Relaxed surfaces of NiIr5Co4 (P2/c)

Miller indices refer to the conventional cell with roughly a = 10.5 Å, b = 5.3 Å, c = 4.6 Å, beta = 90.2°. A slab's termination, or an adsorbate's site, needn't be the most stable one. Unless it was free, the lattice is the bulk crystal's, which may come from another functional.

A (100) slab (8 Co, 10 Ir and 2 Ni atoms, net moment 14.6 μB), relaxed in r2SCAN with the first 4 atoms held:
20
Lattice="4.5913 0 0 0 5.2817 0 0 0 22.6129" pbc="T T F"
Co 2.689 0.657 11.149
Co 0.394 4.624 11.149
Co 0.388 1.98 11.155
Co 2.684 3.302 11.155
Ir 2.678 0.66 7.202
Ir 0.383 1.982 7.202
Ir 2.679 3.3 7.202
Ir 0.382 4.621 7.202
Co 4.207 0.662 9.256
Co 1.91 1.979 9.26
Co 4.206 3.303 9.26
Co 1.912 4.619 9.256
Ir 4.207 0.652 13.242
Ir 1.914 1.972 13.249
Ir 4.21 3.31 13.249
Ir 1.911 4.629 13.242
Ni 1.156 0.632 15.423
Ir 3.453 2.023 15.429
Ir 1.158 3.259 15.429
Ni 3.452 4.65 15.423

A (101) slab (24 Co, 30 Ir and 6 Ni atoms, net moment 57.6 μB), relaxed in r2SCAN:
60
Lattice="5.2817 0 0 0 11.4526 0 0 0 25.4713" pbc="T T F"
Ir 0.648 0.023 7.328
Ir 3.336 0.001 7.312
Co 1.974 9.096 7.352
Co 4.656 9.09 7.37
Ir 1.963 2.251 7.506
Ni 4.628 2.268 7.464
Ir 0.628 4.542 7.643
Ir 3.318 4.585 7.635
Co 1.934 6.739 7.941
Co 4.661 6.764 7.933
Co 0.657 8.219 9.348
Co 3.303 8.224 9.322
Ir 1.971 10.484 9.385
Ir 4.635 10.503 9.4
Ni 0.626 1.364 9.57
Ir 3.305 1.356 9.565
Ir 1.968 3.713 9.724
Ir 4.627 3.702 9.741
Co 3.299 5.9 9.938
Co 0.657 5.903 9.963
Co 1.984 7.345 11.408
Co 4.617 7.333 11.404
Ir 0.652 9.589 11.518
Ir 3.313 9.589 11.513
Ir 1.982 0.45 11.676
Ni 4.64 0.456 11.678
Ir 3.313 2.749 11.813
Ir 0.65 2.768 11.825
Co 1.984 4.993 12.007
Co 4.615 5.005 12.016
Co 0.666 6.447 13.455
Co 3.297 6.459 13.465
Ir 4.631 8.685 13.646
Ir 1.968 8.704 13.658
Ni 0.642 10.997 13.793
Ir 3.299 11.002 13.796
Ir 1.969 1.863 13.958
Ir 4.63 1.863 13.953
Co 0.665 4.119 14.067
Co 3.297 4.107 14.064
Co 4.625 5.55 15.509
Co 1.982 5.553 15.533
Ir 3.314 7.74 15.748
Ir 0.655 7.751 15.731
Ir 1.976 10.097 15.907
Ni 4.655 10.088 15.902
Ir 0.646 0.949 16.072
Ir 3.311 0.968 16.086
Co 1.978 3.228 16.149
Co 4.624 3.233 16.123
Co 0.621 4.689 17.539
Co 3.348 4.713 17.531
Ir 1.964 6.867 17.836
Ir 4.653 6.911 17.829
Ni 0.653 9.185 18.007
Ir 3.319 9.201 17.965
Co 0.626 2.362 18.101
Co 3.308 2.357 18.12
Ir 4.633 11.43 18.143
Ir 1.946 11.451 18.159

A (001) slab (24 Co, 30 Ir and 6 Ni atoms, net moment 57.4 μB), relaxed in r2SCAN with the first 20 atoms held:
60
Lattice="5.2817 0 0 0 10.488 0 0 0 27.3359" pbc="T T F"
Co 1.98 4.296 11.757
Co 4.624 4.302 11.751
Ir 1.967 8.288 11.762
Ir 4.629 8.291 11.76
Ir 0.652 2.193 12.523
Ir 3.315 2.196 12.52
Co 0.657 6.182 12.531
Co 3.302 6.188 12.525
Ir 1.982 10.485 13.289
Ni 4.641 10.485 13.289
Co 0.657 4.3 14.047
Co 3.302 4.294 14.053
Ir 0.652 8.289 14.055
Ir 3.315 8.286 14.058
Ir 1.967 2.194 14.816
Ir 4.629 2.191 14.818
Co 1.98 6.186 14.821
Co 4.624 6.18 14.827
Ni 0.641 10.483 15.585
Ir 3.299 10.483 15.585
Ir 4.622 8.158 7.217
Ir 1.98 8.251 7.23
Co 1.981 4.267 7.512
Co 4.622 4.315 7.478
Ir 3.336 2.149 7.953
Ir 0.625 2.153 7.968
Co 0.673 6.215 8.04
Co 3.293 6.207 8.035
Ir 1.982 0.017 8.607
Ni 4.636 10.464 8.615
Co 0.654 4.3 9.547
Co 3.307 4.284 9.545
Ir 0.653 8.339 9.467
Ir 3.32 8.338 9.455
Ir 1.967 2.168 10.221
Ir 4.632 2.163 10.231
Co 1.982 6.198 10.26
Co 4.624 6.199 10.269
Ni 0.64 10.483 10.988
Ir 3.299 10.485 10.994
Co 1.979 4.291 16.33
Co 4.626 4.294 16.327
Ir 1.966 8.304 16.386
Ir 4.629 8.3 16.372
Co 0.66 6.184 17.021
Co 3.301 6.194 17.029
Ir 0.651 2.194 17.103
Ir 3.317 2.207 17.105
Ni 4.654 10.48 17.838
Ir 1.972 10.475 17.876
Co 0.663 4.273 18.564
Co 3.305 4.27 18.583
Ir 0.634 8.335 18.695
Ir 3.328 8.316 18.724
Co 1.978 6.211 19.063
Co 4.626 6.176 19.078
Ir 1.966 2.179 19.39
Ir 4.637 2.189 19.383
Ni 0.648 0.078 19.991
Ir 3.347 0.072 20.018

A (201) slab (24 Co, 30 Ir and 6 Ni atoms, net moment 58.7 μB), relaxed in r2SCAN:
60
Lattice="5.2817 0 0 0 13.9458 0 0 0 24.6904" pbc="T T F"
Ir 3.335 12.626 7.22
Ir 0.653 12.632 7.269
Ir 1.969 0.737 8.043
Ni 4.627 0.757 7.995
Co 0.646 6.208 8.314
Co 3.311 6.234 8.312
Co 0.652 8.655 8.305
Co 3.33 8.702 8.297
Ir 0.637 2.898 8.843
Ir 3.315 2.921 8.827
Ir 1.963 10.939 8.751
Ir 4.639 10.97 8.801
Ir 3.299 13.136 9.712
Ni 0.628 13.157 9.735
Co 1.983 4.879 9.789
Co 4.618 4.892 9.823
Co 1.979 7.347 9.917
Co 4.623 7.333 9.92
Ir 4.623 1.418 10.568
Ir 1.973 1.451 10.567
Ir 0.653 9.514 10.636
Ir 3.316 9.519 10.653
Co 3.302 3.458 11.444
Co 0.656 3.459 11.451
Ir 1.982 11.662 11.454
Ni 4.643 11.669 11.454
Co 0.668 5.897 11.597
Co 3.297 5.913 11.596
Ir 0.649 13.837 12.279
Ir 3.312 13.824 12.267
Ir 1.969 8.015 12.423
Ir 4.632 8.002 12.411
Co 1.985 1.981 13.095
Co 4.614 1.996 13.093
Co 1.98 4.436 13.247
Co 4.626 4.434 13.24
Ni 0.639 10.17 13.236
Ir 3.3 10.178 13.237
Ir 1.965 12.32 14.037
Ir 3.309 6.442 14.123
Ir 0.659 6.476 14.122
Ir 4.629 12.326 14.054
Co 3.303 0.547 14.774
Co 0.658 0.56 14.77
Co 0.664 3.002 14.867
Co 3.299 3.015 14.901
Ir 1.983 8.704 14.978
Ni 4.654 8.682 14.955
Ir 4.645 4.995 15.847
Ir 1.967 4.973 15.863
Ir 0.642 10.87 15.89
Ir 3.319 10.901 15.94
Co 1.971 1.659 16.378
Co 4.636 1.686 16.377
Co 1.952 13.137 16.393
Co 4.63 13.185 16.386
Ir 3.313 7.157 16.647
Ni 0.655 7.136 16.696
Ir 4.629 9.208 17.421
Ir 1.947 9.214 17.47
